Relaxed structures from a DFT study of Mg at the Σ5 (310)[001] symmetric tilt grain boundary in fcc Al

They can include metastable forms and reference structures, such as a clean host or a free molecule. Learned potentials proposed many of the starting structures, and made any amorphous part.

A periodic cell (Al175Mg), relaxed in r2SCAN with the first 24 atoms held:
176
Lattice="7.9893 6.3161 0 -7.9893 6.3161 0 0 0 28.652" pbc="T T T"
Al -0.998 0.87 0
Al -2.996 2.927 0
Al 0.999 2.927 0
Al -4.993 7.186 0
Al -0.999 7.186 0
Al 2.996 7.186 0
Al -2.996 9.243 0
Al 0.999 9.243 0
Al -2.996 5.407 1.286
Al 0.999 5.407 1.286
Al 4.993 5.407 1.286
Al 0.999 11.723 1.286
Al -0.998 3.461 1.794
Al 2.996 3.46 1.794
Al -0.999 9.777 1.794
Al 2.996 9.777 1.794
Al -0.998 3.461 26.858
Al 2.996 3.46 26.858
Al -0.999 9.777 26.858
Al 2.996 9.777 26.858
Al -2.996 5.407 27.366
Al 0.999 5.407 27.366
Al 4.993 5.407 27.366
Al 0.999 11.723 27.366
Al 0.999 1.568 2.371
Al -2.996 7.884 2.371
Al 1.002 7.884 2.371
Al 4.996 7.884 2.372
Al -4.994 6.019 3.033
Al -0.997 6.018 3.03
Al 2.997 6.019 3.033
Al 6.992 6.018 3.033
Al -2.992 4.084 3.713
Al 1.004 4.085 3.715
Al 4.996 4.085 3.713
Al 1.003 10.402 3.713
Al -0.994 2.201 4.288
Al -4.991 8.516 4.288
Al -0.996 8.516 4.285
Al 2.999 8.517 4.289
Al -6.986 6.625 4.933
Al -2.991 6.623 4.932
Al 1.004 6.623 4.932
Al 4.999 6.625 4.934
Al -4.988 4.727 5.56
Al -0.992 4.726 5.559
Al 3.004 4.728 5.564
Al -0.991 11.043 5.564
Al -2.99 2.822 6.199
Al 1.008 2.823 6.2
Al -2.987 9.141 6.198
Al 1.004 9.141 6.196
Al -0.987 0.922 6.824
Al -4.982 7.238 6.821
Al -0.988 7.24 6.813
Al 3.006 7.237 6.822
Al -2.988 5.342 7.458
Al 1.009 5.341 7.458
Al 5.005 5.343 7.465
Al 1.004 11.658 7.465
Al -0.986 3.44 8.08
Al 3.012 3.44 8.085
Al -0.986 9.759 8.095
Al 3.006 9.758 8.088
Al 1.011 1.536 8.723
Al -2.983 7.864 8.712
Al 1.011 7.866 8.713
Al 5.006 7.855 8.724
Al -4.987 5.96 9.345
Al -0.985 5.963 9.321
Al 3.018 5.962 9.345
Al 7.005 5.961 9.361
Al -2.99 4.06 9.984
Al 1.026 4.06 9.986
Al 5.009 4.081 10.006
Al 1.015 10.397 10.003
Al -0.983 2.167 10.568
Al -4.979 8.498 10.58
Al -0.983 8.502 10.588
Al 3.014 8.499 10.578
Al -2.983 6.575 11.2
Al 1.02 6.575 11.201
Al -6.958 6.582 11.282
Al 5 6.582 11.284
Al -0.98 4.65 11.828
Al -4.967 4.713 11.916
Al 3.007 4.713 11.92
Al -0.981 11.043 11.931
Al -2.987 2.804 12.514
Al 1.031 2.802 12.514
Al -2.98 9.164 12.498
Al 1.021 9.165 12.498
Al -0.977 0.888 13.036
Al -4.907 7.174 13.046
Al 2.946 7.173 13.048
Mg -0.983 7.098 13.116
Al -0.977 3.445 14.296
Al 3.015 3.392 14.316
Al -0.977 9.72 14.333
Al 3.019 9.707 14.317
Al 5.01 5.453 14.375
Al 1.023 11.772 14.387
Al -3.017 5.437 14.668
Al 1.056 5.441 14.668
Al -0.981 0.954 15.616
Al -5.004 7.268 15.635
Al 3.048 7.269 15.635
Al -0.976 7.282 15.746
Al -2.969 2.878 16.146
Al 1.004 2.877 16.145
Al -2.989 9.194 16.149
Al 1.027 9.194 16.151
Al -4.986 4.762 16.729
Al 3.025 4.763 16.727
Al -0.981 11.08 16.71
Al -0.982 4.757 16.755
Al -6.983 6.621 17.384
Al -3 6.63 17.417
Al 1.04 6.631 17.416
Al 5.02 6.622 17.385
Al -0.985 2.236 18.07
Al -4.985 8.559 18.074
Al -0.984 8.572 18.102
Al 3.017 8.56 18.073
Al -2.987 4.119 18.659
Al 1.019 4.119 18.659
Al 5.013 4.123 18.651
Al 1.01 10.44 18.651
Al -4.988 6.004 19.293
Al -0.986 6.008 19.298
Al 3.018 6.006 19.294
Al 7.005 6.004 19.293
Al 1.012 1.581 19.921
Al -2.983 7.902 19.933
Al 1.014 7.902 19.933
Al 5.008 7.898 19.924
Al -0.988 3.484 20.564
Al 3.01 3.485 20.562
Al -0.986 9.808 20.575
Al 3.006 9.802 20.564
Al -2.987 5.382 21.186
Al 1.012 5.383 21.186
Al 5.006 5.383 21.188
Al 1.009 11.699 21.188
Al -0.992 0.956 21.828
Al -4.988 7.274 21.83
Al -0.991 7.274 21.83
Al 3.006 7.275 21.829
Al -2.989 2.853 22.451
Al 1.006 2.853 22.452
Al -2.99 9.171 22.456
Al 1.007 9.171 22.455
Al -4.988 4.755 23.087
Al -0.994 4.755 23.087
Al 3.001 4.753 23.088
Al -0.993 11.072 23.09
Al -6.984 6.646 23.716
Al -2.991 6.647 23.718
Al 1.005 6.646 23.718
Al 5 6.647 23.718
Al -0.995 2.215 24.363
Al -4.991 8.531 24.363
Al -0.995 8.533 24.363
Al 3.002 8.531 24.363
Al -2.991 4.098 24.937
Al 1.003 4.098 24.937
Al 4.998 4.098 24.938
Al 1.005 10.414 24.939
Al -4.992 6.029 25.621
Al -0.996 6.028 25.62
Al 2.999 6.028 25.62
Al 6.993 6.029 25.622
Al 1 1.572 26.279
Al -2.996 7.889 26.28
Al 1.001 7.889 26.281
Al 4.994 7.888 26.281

A slab (Al176Mg), relaxed in r2SCAN with the first 24 atoms held:
177
Lattice="7.9893 6.3161 0 -7.9893 6.3161 0 0 0 40.44" pbc="T T F"
Al -0.998 3.526 19.047
Al 2.997 3.526 19.047
Al -0.998 9.842 19.047
Al 2.997 9.842 19.047
Al -2.995 5.48 19.573
Al 0.999 5.48 19.573
Al 4.994 5.48 19.573
Al 0.999 11.796 19.573
Al -2.995 2.933 20.843
Al 0.999 2.933 20.843
Al -2.995 9.249 20.843
Al 0.999 9.249 20.843
Al -0.998 0.877 21.005
Al -4.992 7.193 21.005
Al -0.998 7.193 21.005
Al 2.997 7.193 21.005
Al -2.995 5.362 22.151
Al 0.999 5.362 22.151
Al 4.994 5.362 22.151
Al 0.999 11.678 22.151
Al -0.998 3.425 22.66
Al 2.997 3.425 22.66
Al -0.998 9.741 22.66
Al 2.997 9.741 22.66
Al -0.993 3.568 6.559
Al 3.002 3.57 6.559
Al -0.992 9.885 6.56
Al 3.003 9.884 6.559
Al -2.988 5.398 7.038
Al 1.006 5.399 7.038
Al 5.002 5.399 7.038
Al 1.007 11.714 7.039
Al -0.992 1.019 7.594
Al -4.987 7.335 7.593
Al -0.992 7.335 7.594
Al 3.003 7.335 7.595
Al -2.989 2.887 8.353
Al 1.006 2.887 8.352
Al -2.989 9.204 8.352
Al 1.006 9.204 8.353
Al -4.988 4.799 9
Al -0.994 4.799 9
Al 3 4.799 9
Al -0.994 11.115 9
Al -6.984 6.683 9.561
Al -2.99 6.683 9.561
Al 1.004 6.682 9.562
Al 4.999 6.683 9.561
Al -0.993 2.229 10.219
Al -4.988 8.546 10.219
Al -0.993 8.546 10.22
Al 3.002 8.546 10.22
Al -2.991 4.118 10.868
Al 1.003 4.118 10.868
Al 4.998 4.119 10.868
Al 1.003 10.435 10.868
Al -4.986 6.026 11.487
Al -0.991 6.026 11.487
Al 3.004 6.026 11.487
Al 6.999 6.025 11.486
Al 1.004 1.597 12.109
Al -2.991 7.914 12.108
Al 1.004 7.914 12.109
Al 4.999 7.914 12.108
Al -0.994 3.503 12.751
Al 3.002 3.503 12.75
Al -0.994 9.82 12.751
Al 3.001 9.819 12.751
Al -2.993 5.418 13.376
Al 1.002 5.417 13.377
Al 4.998 5.418 13.375
Al 1.002 11.733 13.377
Al -0.997 0.996 14.018
Al -4.992 7.312 14.017
Al -0.998 7.312 14.018
Al 2.997 7.312 14.018
Al -2.994 2.893 14.642
Al 1.001 2.893 14.642
Al -2.994 9.21 14.641
Al 1.001 9.21 14.643
Al -4.989 4.797 15.268
Al -0.994 4.797 15.267
Al 3.001 4.797 15.267
Al -0.994 11.113 15.268
Al -6.985 6.692 15.903
Al -2.991 6.693 15.901
Al 1.004 6.693 15.902
Al 4.999 6.693 15.902
Al -0.996 2.264 16.552
Al -4.991 8.58 16.551
Al -0.996 8.58 16.551
Al 2.999 8.58 16.552
Al -2.993 4.157 17.124
Al 1.003 4.157 17.124
Al 4.998 4.157 17.124
Al 1.002 10.472 17.126
Al -4.991 6.081 17.803
Al -0.996 6.081 17.802
Al 2.998 6.081 17.802
Al 6.993 6.081 17.804
Al 0.998 1.625 18.453
Al -2.995 7.942 18.453
Al 0.999 7.942 18.453
Al 4.993 7.942 18.452
Al 1 1.54 23.236
Al -2.994 7.854 23.232
Al 1.001 7.854 23.23
Al 4.996 7.854 23.233
Al -4.992 5.986 23.893
Al -0.995 5.988 23.894
Al 2.997 5.987 23.895
Al 6.994 5.987 23.893
Al -2.992 4.053 24.574
Al 1 4.051 24.576
Al 4.994 4.052 24.575
Al 1.001 10.371 24.573
Al -0.998 2.167 25.162
Al -4.992 8.483 25.161
Al -0.998 8.485 25.157
Al 2.997 8.486 25.157
Al -6.991 6.596 25.8
Al -2.996 6.597 25.792
Al 0.998 6.595 25.799
Al 4.993 6.596 25.792
Al -4.995 4.697 26.426
Al -1 4.694 26.428
Al 2.994 4.694 26.427
Al -1.001 11.014 26.426
Al -2.996 2.792 27.067
Al 0.998 2.794 27.066
Al -2.998 9.107 27.066
Al 0.998 9.111 27.058
Al -0.997 0.885 27.693
Al -4.992 7.201 27.693
Al -1.001 7.201 27.69
Al 3.003 7.201 27.689
Al -2.999 5.298 28.326
Al 1.001 5.296 28.331
Al 5 5.299 28.327
Al 1.001 11.618 28.334
Al -0.992 3.405 28.959
Al 2.999 3.403 28.959
Al -0.99 9.719 28.956
Al 2.995 9.719 28.955
Al 1.001 1.501 29.587
Al -2.994 7.815 29.588
Al 0.999 7.822 29.57
Al 4.994 7.813 29.59
Al -4.992 5.927 30.229
Al -1.004 5.925 30.206
Al 3.001 5.925 30.208
Al 6.991 5.927 30.229
Al -3.01 4.053 30.869
Al 0.999 4.054 30.894
Al 5.009 4.054 30.867
Al 0.999 10.378 30.883
Al -0.997 2.177 31.464
Al -4.993 8.495 31.461
Al -0.996 8.489 31.458
Al 2.994 8.489 31.459
Al -6.988 6.583 32.107
Al -2.983 6.579 32.109
Al 1 6.597 32.053
Al 4.986 6.577 32.114
Al -1.047 4.708 32.803
Al 3.044 4.708 32.803
Al -4.988 4.711 32.851
Al -0.998 11.027 32.85
Al -2.992 2.779 33.409
Al -2.997 9.097 33.407
Al 0.999 9.113 33.388
Al 1.002 2.794 33.46
Al -1.003 0.936 33.9
Al -4.985 7.252 33.897
Al -1.012 7.273 33.946
Al 3.008 7.271 33.945
Mg 0.999 5.412 34.767

A slab (Al175Mg), relaxed in r2SCAN with the first 24 atoms held:
176
Lattice="7.9893 6.3161 0 -7.9893 6.3161 0 0 0 40.44" pbc="T T F"
Al -0.998 3.526 19.047
Al 2.997 3.526 19.047
Al -0.998 9.842 19.047
Al 2.997 9.842 19.047
Al -2.995 5.48 19.573
Al 0.999 5.48 19.573
Al 4.994 5.48 19.573
Al 0.999 11.796 19.573
Al -2.995 2.933 20.843
Al 0.999 2.933 20.843
Al -2.995 9.249 20.843
Al 0.999 9.249 20.843
Al -0.998 0.877 21.005
Al -4.992 7.193 21.005
Al -0.998 7.193 21.005
Al 2.997 7.193 21.005
Al -2.995 5.362 22.151
Al 0.999 5.362 22.151
Al 4.994 5.362 22.151
Al 0.999 11.678 22.151
Al -0.998 3.425 22.66
Al 2.997 3.425 22.66
Al -0.998 9.741 22.66
Al 2.997 9.741 22.66
Al -0.991 3.567 6.56
Al 3.004 3.567 6.562
Al -0.991 9.883 6.561
Al 3.003 9.883 6.562
Al -2.987 5.397 7.04
Al 1.006 5.397 7.04
Al 5.003 5.397 7.039
Al 1.007 11.713 7.041
Al -0.991 1.017 7.595
Al -4.986 7.333 7.597
Al -0.991 7.333 7.596
Al 3.004 7.333 7.596
Al -2.987 2.886 8.354
Al 1.006 2.887 8.355
Al -2.988 9.202 8.355
Al 1.006 9.202 8.355
Al -4.988 4.798 9.002
Al -0.994 4.798 9.001
Al 3.002 4.798 9.002
Al -0.994 11.114 9.002
Al -6.985 6.682 9.563
Al -2.989 6.681 9.563
Al 1.005 6.681 9.563
Al 5.001 6.681 9.562
Al -0.993 2.228 10.221
Al -4.987 8.544 10.222
Al -0.992 8.544 10.221
Al 3.002 8.544 10.222
Al -2.99 4.118 10.87
Al 1.004 4.117 10.87
Al 4.999 4.118 10.87
Al 1.004 10.434 10.87
Al -4.986 6.024 11.488
Al -0.99 6.025 11.488
Al 3.005 6.024 11.488
Al 6.999 6.025 11.488
Al 1.004 1.596 12.11
Al -2.991 7.912 12.11
Al 1.004 7.912 12.111
Al 4.999 7.912 12.109
Al -0.993 3.502 12.751
Al 3.002 3.502 12.752
Al -0.993 9.818 12.752
Al 3.002 9.818 12.752
Al -2.992 5.417 13.377
Al 1.003 5.416 13.377
Al 4.997 5.417 13.378
Al 1.002 11.734 13.378
Al -0.998 0.995 14.018
Al -4.993 7.311 14.019
Al -0.998 7.311 14.019
Al 2.997 7.311 14.019
Al -2.993 2.892 14.642
Al 1 2.893 14.642
Al -2.994 9.209 14.643
Al 1.001 9.209 14.643
Al -4.989 4.797 15.269
Al -0.994 4.796 15.268
Al 3.001 4.796 15.268
Al -0.994 11.114 15.269
Al -6.987 6.692 15.903
Al -2.991 6.692 15.902
Al 1.004 6.692 15.902
Al 4.998 6.693 15.903
Al -0.996 2.263 16.552
Al -4.991 8.579 16.552
Al -0.996 8.579 16.552
Al 2.999 8.58 16.551
Al -2.992 4.156 17.124
Al 1.002 4.157 17.125
Al 4.997 4.157 17.125
Al 1.002 10.473 17.126
Al -4.992 6.081 17.803
Al -0.997 6.08 17.803
Al 2.998 6.081 17.802
Al 6.993 6.081 17.803
Al 0.997 1.625 18.453
Al -2.997 7.941 18.452
Al 0.999 7.941 18.452
Al 4.994 7.942 18.453
Al 1 1.54 23.232
Al -2.994 7.855 23.234
Al 1.001 7.855 23.234
Al 4.996 7.855 23.233
Al -4.99 5.988 23.889
Al -0.996 5.987 23.891
Al 2.998 5.988 23.889
Al 6.993 5.986 23.895
Al -2.994 4.052 24.575
Al 1.001 4.052 24.576
Al 4.996 4.052 24.573
Al 1.001 10.368 24.573
Al -0.997 2.169 25.16
Al -4.991 8.486 25.16
Al -0.997 8.485 25.159
Al 2.997 8.487 25.161
Al -6.99 6.596 25.791
Al -2.997 6.595 25.793
Al 0.999 6.595 25.792
Al 4.992 6.597 25.791
Al -4.995 4.694 26.423
Al -1.001 4.697 26.426
Al 2.995 4.694 26.425
Al -1 11.01 26.428
Al -2.995 2.791 27.065
Al 0.998 2.791 27.065
Al -2.991 9.107 27.066
Al 0.995 9.108 27.066
Al -0.995 0.88 27.69
Al -4.989 7.197 27.691
Al -0.995 7.201 27.687
Al 2.996 7.197 27.69
Al -2.993 5.298 28.332
Al 1.001 5.298 28.332
Al 4.996 5.295 28.327
Al 1.002 11.611 28.328
Al -0.993 3.408 28.948
Al 2.998 3.404 28.949
Al 3.005 9.721 28.949
Al -0.993 9.711 28.969
Al 0.997 1.496 29.576
Al -2.99 7.816 29.575
Al 0.999 7.817 29.574
Al 5.001 7.813 29.577
Al -4.986 5.927 30.222
Al -0.997 5.927 30.221
Al 2.993 5.928 30.223
Al 6.991 5.925 30.221
Al -3.002 4.05 30.877
Al 1.008 4.05 30.879
Al 4.994 4.063 30.871
Al 1.003 10.379 30.87
Al -0.996 2.173 31.444
Al -4.993 8.48 31.44
Al 3 8.48 31.439
Al -0.997 8.493 31.488
Al -6.985 6.573 32.091
Al -2.971 6.589 32.09
Al 0.986 6.588 32.088
Al 4.997 6.573 32.093
Al -4.964 4.72 32.837
Al -0.997 4.67 32.811
Al 2.974 4.719 32.839
Al -0.997 11.017 32.857
Al -3.011 2.75 33.407
Al 1.02 2.749 33.406
Al -3.041 9.137 33.372
Al 1.051 9.138 33.373
Al -0.995 0.941 33.887
Al -4.96 7.247 33.893
Al 2.968 7.248 33.893
Mg -0.993 7.251 34.153

A slab (Al175Mg), relaxed in r2SCAN with the first 24 atoms held:
176
Lattice="7.9893 6.3161 0 -7.9893 6.3161 0 0 0 40.44" pbc="T T F"
Al -0.998 3.526 19.047
Al 2.997 3.526 19.047
Al -0.998 9.842 19.047
Al 2.997 9.842 19.047
Al -2.995 5.48 19.573
Al 0.999 5.48 19.573
Al 4.994 5.48 19.573
Al 0.999 11.796 19.573
Al -2.995 2.933 20.843
Al 0.999 2.933 20.843
Al -2.995 9.249 20.843
Al 0.999 9.249 20.843
Al -0.998 0.877 21.005
Al -4.992 7.193 21.005
Al -0.998 7.193 21.005
Al 2.997 7.193 21.005
Al -2.995 5.362 22.151
Al 0.999 5.362 22.151
Al 4.994 5.362 22.151
Al 0.999 11.678 22.151
Al -0.998 3.425 22.66
Al 2.997 3.425 22.66
Al -0.998 9.741 22.66
Al 2.997 9.741 22.66
Al 2.941 3.458 6.551
Al -0.973 3.598 6.557
Al -0.929 9.773 6.553
Al 2.985 9.914 6.56
Mg 5.001 5.455 6.741
Al -2.988 5.393 7.047
Al 1.048 5.393 7.039
Al 0.967 11.707 7.037
Al -0.938 1.069 7.635
Al -5.008 7.29 7.617
Al -0.967 7.29 7.619
Al 2.951 7.385 7.637
Al -2.988 2.89 8.345
Al -2.988 9.205 8.309
Al 1.003 2.897 8.377
Al 1.01 9.211 8.378
Al -4.987 4.796 9.012
Al -0.995 4.796 9.012
Al 3.013 4.796 8.969
Al -1.005 11.111 8.968
Al 5 6.679 9.516
Al -6.983 6.672 9.579
Al -2.99 6.693 9.566
Al 1.005 6.672 9.579
Al -1.002 2.233 10.239
Al -4.984 8.545 10.221
Al -0.996 8.546 10.222
Al 3.013 8.548 10.237
Al 4.999 4.123 10.844
Al -2.991 4.125 10.872
Al 1.012 4.119 10.871
Al 0.995 10.436 10.87
Al -4.983 6.026 11.495
Al -0.994 6.025 11.497
Al 3.009 6.024 11.479
Al 6.993 6.025 11.481
Al 1.006 1.599 12.11
Al -2.991 7.915 12.115
Al 1 7.914 12.113
Al 4.999 7.909 12.102
Al 3.007 3.503 12.747
Al -0.998 9.82 12.748
Al -0.994 3.505 12.755
Al 3.001 9.821 12.757
Al -2.992 5.419 13.383
Al 1.007 5.417 13.376
Al 4.997 5.415 13.371
Al 0.998 11.733 13.375
Al -0.999 0.993 14.018
Al -4.993 7.311 14.021
Al -0.996 7.312 14.023
Al 2.998 7.31 14.016
Al -2.993 2.891 14.641
Al 1.003 2.894 14.644
Al -2.993 9.209 14.643
Al 0.999 9.21 14.641
Al -4.989 4.798 15.269
Al -0.994 4.799 15.271
Al 3.002 4.796 15.267
Al -0.996 11.113 15.267
Al -6.987 6.693 15.901
Al -2.991 6.692 15.905
Al 1.004 6.691 15.902
Al 4.997 6.693 15.899
Al -0.996 2.264 16.551
Al -4.99 8.58 16.553
Al -0.995 8.58 16.552
Al 2.998 8.58 16.551
Al -2.993 4.155 17.125
Al 1.003 4.157 17.125
Al 4.998 4.157 17.124
Al 1.001 10.474 17.124
Al -4.991 6.081 17.803
Al -0.996 6.082 17.805
Al 2.999 6.08 17.801
Al 6.993 6.081 17.801
Al 0.999 1.626 18.451
Al -2.996 7.943 18.455
Al 1 7.942 18.452
Al 4.992 7.941 18.453
Al 1.001 1.539 23.233
Al -2.994 7.855 23.233
Al 1.001 7.856 23.232
Al 4.995 7.856 23.233
Al -4.991 5.988 23.891
Al -0.996 5.988 23.891
Al 2.998 5.988 23.891
Al 6.993 5.988 23.891
Al -2.994 4.053 24.574
Al 1 4.053 24.574
Al 4.995 4.053 24.574
Al 1 10.369 24.574
Al -0.998 2.17 25.16
Al -4.993 8.486 25.159
Al -0.998 8.486 25.159
Al 2.997 8.486 25.16
Al -6.993 6.596 25.792
Al -2.998 6.596 25.792
Al 0.997 6.597 25.792
Al 4.991 6.597 25.792
Al -4.997 4.696 26.426
Al -1.002 4.696 26.426
Al 2.993 4.696 26.426
Al -1.002 11.012 26.426
Al -2.997 2.793 27.064
Al 0.997 2.793 27.065
Al -2.997 9.109 27.065
Al 0.997 9.109 27.064
Al -0.998 0.882 27.689
Al -4.992 7.199 27.689
Al -0.998 7.199 27.689
Al 2.997 7.199 27.689
Al -2.995 5.297 28.331
Al 1 5.298 28.331
Al 4.994 5.298 28.331
Al 0.999 11.613 28.331
Al -0.995 3.405 28.954
Al 3 3.405 28.954
Al -0.995 9.721 28.954
Al 3 9.721 28.954
Al 0.999 1.498 29.577
Al -2.995 7.814 29.577
Al 1 7.814 29.577
Al 4.994 7.814 29.577
Al -4.994 5.927 30.222
Al -0.999 5.927 30.222
Al 2.996 5.927 30.222
Al 6.99 5.927 30.222
Al -2.996 4.061 30.881
Al 0.998 4.062 30.881
Al 4.994 4.062 30.881
Al 0.998 10.377 30.881
Al -1 2.177 31.444
Al -4.994 8.494 31.443
Al -0.999 8.493 31.444
Al 2.995 8.493 31.444
Al -6.989 6.582 32.089
Al -2.993 6.582 32.089
Al 1.001 6.582 32.09
Al 4.995 6.582 32.09
Al -4.993 4.712 32.846
Al -1 4.712 32.847
Al 2.995 4.712 32.847
Al -0.999 11.028 32.847
Al -2.996 2.774 33.404
Al 0.998 2.773 33.403
Al -2.996 9.09 33.404
Al 0.998 9.09 33.404
Al -0.999 0.945 33.888
Al -4.993 7.262 33.886
Al -0.999 7.261 33.888
Al 2.996 7.262 33.887

A slab (Al175Mg), relaxed in r2SCAN with the first 24 atoms held:
176
Lattice="7.9893 6.3161 0 -7.9893 6.3161 0 0 0 40.44" pbc="T T F"
Al -0.998 3.526 19.047
Al 2.997 3.526 19.047
Al -0.998 9.842 19.047
Al 2.997 9.842 19.047
Al -2.995 5.48 19.573
Al 0.999 5.48 19.573
Al 4.994 5.48 19.573
Al 0.999 11.796 19.573
Al -2.995 2.933 20.843
Al 0.999 2.933 20.843
Al -2.995 9.249 20.843
Al 0.999 9.249 20.843
Al -0.998 0.877 21.005
Al -4.992 7.193 21.005
Al -0.998 7.193 21.005
Al 2.997 7.193 21.005
Al -2.995 5.362 22.151
Al 0.999 5.362 22.151
Al 4.994 5.362 22.151
Al 0.999 11.678 22.151
Al -0.998 3.425 22.66
Al 2.997 3.425 22.66
Al -0.998 9.741 22.66
Al 2.997 9.741 22.66
Al -0.992 3.565 6.562
Al 3.003 3.566 6.563
Al -0.992 9.881 6.562
Al 3.002 9.883 6.563
Al -2.987 5.396 7.041
Al 1.007 5.395 7.042
Al 5.002 5.396 7.041
Al 1.005 11.711 7.042
Al -0.991 1.016 7.597
Al -4.985 7.332 7.598
Al -0.991 7.332 7.596
Al 3.004 7.332 7.598
Al -2.988 2.885 8.355
Al 1.006 2.884 8.356
Al -2.988 9.201 8.356
Al 1.006 9.201 8.356
Al -4.988 4.796 9.003
Al -0.994 4.796 9.002
Al 3.001 4.796 9.003
Al -0.994 11.112 9.003
Al -6.985 6.68 9.564
Al -2.989 6.68 9.564
Al 1.005 6.68 9.563
Al 5 6.68 9.563
Al -0.992 2.227 10.222
Al -4.987 8.543 10.222
Al -0.993 8.543 10.222
Al 3.002 8.543 10.223
Al -2.99 4.117 10.871
Al 1.004 4.117 10.87
Al 4.999 4.116 10.871
Al 1.004 10.432 10.871
Al -4.985 6.023 11.489
Al -0.991 6.023 11.489
Al 3.004 6.024 11.489
Al 6.999 6.023 11.489
Al 1.004 1.595 12.111
Al -2.99 7.911 12.111
Al 1.004 7.911 12.111
Al 4.999 7.911 12.111
Al -0.993 3.501 12.752
Al 3.002 3.501 12.753
Al -0.993 9.818 12.752
Al 3.002 9.817 12.753
Al -2.992 5.416 13.378
Al 1.002 5.416 13.378
Al 4.997 5.416 13.379
Al 1.002 11.732 13.378
Al -0.998 0.994 14.02
Al -4.993 7.31 14.02
Al -0.998 7.31 14.019
Al 2.997 7.31 14.02
Al -2.994 2.891 14.643
Al 1.001 2.891 14.643
Al -2.993 9.208 14.644
Al 1.001 9.207 14.643
Al -4.989 4.795 15.269
Al -0.994 4.796 15.268
Al 3 4.796 15.269
Al -0.994 11.112 15.27
Al -6.986 6.692 15.903
Al -2.991 6.691 15.903
Al 1.003 6.691 15.903
Al 4.998 6.692 15.904
Al -0.995 2.263 16.553
Al -4.99 8.579 16.552
Al -0.996 8.579 16.553
Al 2.999 8.579 16.553
Al -2.992 4.155 17.125
Al 1.002 4.156 17.125
Al 4.997 4.156 17.125
Al 1.002 10.472 17.126
Al -4.991 6.081 17.803
Al -0.996 6.08 17.802
Al 2.998 6.08 17.802
Al 6.993 6.081 17.803
Al 0.998 1.626 18.453
Al -2.996 7.941 18.453
Al 0.998 7.941 18.453
Al 4.993 7.941 18.453
Al 1.001 1.539 23.233
Al -2.994 7.855 23.232
Al 1.001 7.856 23.233
Al 4.994 7.855 23.234
Al -4.991 5.988 23.89
Al -0.997 5.989 23.89
Al 2.999 5.988 23.891
Al 6.992 5.987 23.891
Al -2.994 4.054 24.573
Al 1.001 4.053 24.572
Al 4.994 4.052 24.573
Al 1 10.368 24.574
Al -0.998 2.168 25.158
Al -4.992 8.486 25.158
Al -0.999 8.485 25.16
Al 2.998 8.486 25.16
Al -6.991 6.594 25.791
Al -2.999 6.596 25.793
Al 0.998 6.597 25.791
Al 4.993 6.596 25.795
Al -4.998 4.692 26.427
Al -1.002 4.698 26.425
Al 2.996 4.694 26.427
Al -1.001 11.012 26.426
Al -2.995 2.794 27.059
Al 0.997 2.793 27.062
Al -2.994 9.109 27.069
Al 0.996 9.108 27.067
Al -0.996 0.879 27.691
Al -4.992 7.2 27.691
Al -0.996 7.198 27.685
Al 2.997 7.199 27.686
Al -2.997 5.301 28.326
Al 1.003 5.301 28.325
Al 4.996 5.296 28.333
Al 1 11.612 28.335
Al -0.994 3.414 28.946
Al 3.004 3.402 28.954
Al -0.993 9.721 28.963
Al 2.998 9.719 28.954
Al 0.993 1.502 29.562
Al -2.994 7.813 29.58
Al 1 7.815 29.581
Al 5.005 7.818 29.565
Al -4.997 5.925 30.221
Al -0.998 5.934 30.217
Al 3.003 5.926 30.222
Al 6.992 5.915 30.235
Al -2.996 4.066 30.866
Al 1.002 4.066 30.867
Al 4.993 4.06 30.907
Al 1.002 10.375 30.907
Al -0.997 2.205 31.441
Al -5.01 8.472 31.431
Al 3.015 8.474 31.431
Al -0.998 8.501 31.452
Al -7.017 6.612 32.085
Al -2.998 6.563 32.094
Al 1.009 6.563 32.094
Al 5.028 6.613 32.082
Al -5.025 4.712 32.839
Al -0.997 4.729 32.84
Al 3.032 4.715 32.838
Mg -0.998 10.972 33.166
Al -3.023 2.829 33.389
Al 1.032 2.829 33.388
Al -3.11 8.988 33.424
Al 1.116 8.988 33.421
Al -0.996 1.101 33.922
Al -5.061 7.213 33.898
Al 3.068 7.215 33.895
Al -0.997 7.309 33.891
